Relaxed point defects in Ba2TaMoO6 (Fm-3m)

Each is one defect in a periodic cell, named by the atoms that it adds and removes. Nearby atoms may have rearranged, and its site needn't be the most stable one. Unless it was free, the lattice is the bulk crystal's, which may come from another functional.

One interstitial H atom (Ba4HMo2O12Ta2, net moment 1 μB), relaxed in r2SCAN+U with the lattice free:
21
Lattice="4.129 4.133 0.0793 4.1291 -4.133 0.0791 -0.1584 -0.0001 -8.2581" pbc="T T T"
O 1.851 0.102 -8.194
O 3.971 -4.031 -6.157
Ba 1.894 -1.937 -6.204
Ba 6.023 -1.992 -6.124
O 3.839 0.102 -6.128
O 5.899 0.101 -4.457
O 3.942 -1.901 -4.088
O 1.926 0.102 -4.103
Ta 3.982 0.102 -4.142
O 3.942 2.105 -4.088
Mo 8.076 0.102 -3.974
H 6.903 0.103 -2.834
O 4.117 0.102 -2.142
Ba 2.002 -1.904 -2.025
O 0.266 0.102 -1.955
Ba 6.131 -2.024 -1.946
Mo 4.121 0.102 0.032
O 6.282 0.102 0.05
Ta 4.132 -4.031 0.071
O 4.125 -2.034 0.062
O 4.125 2.239 0.062
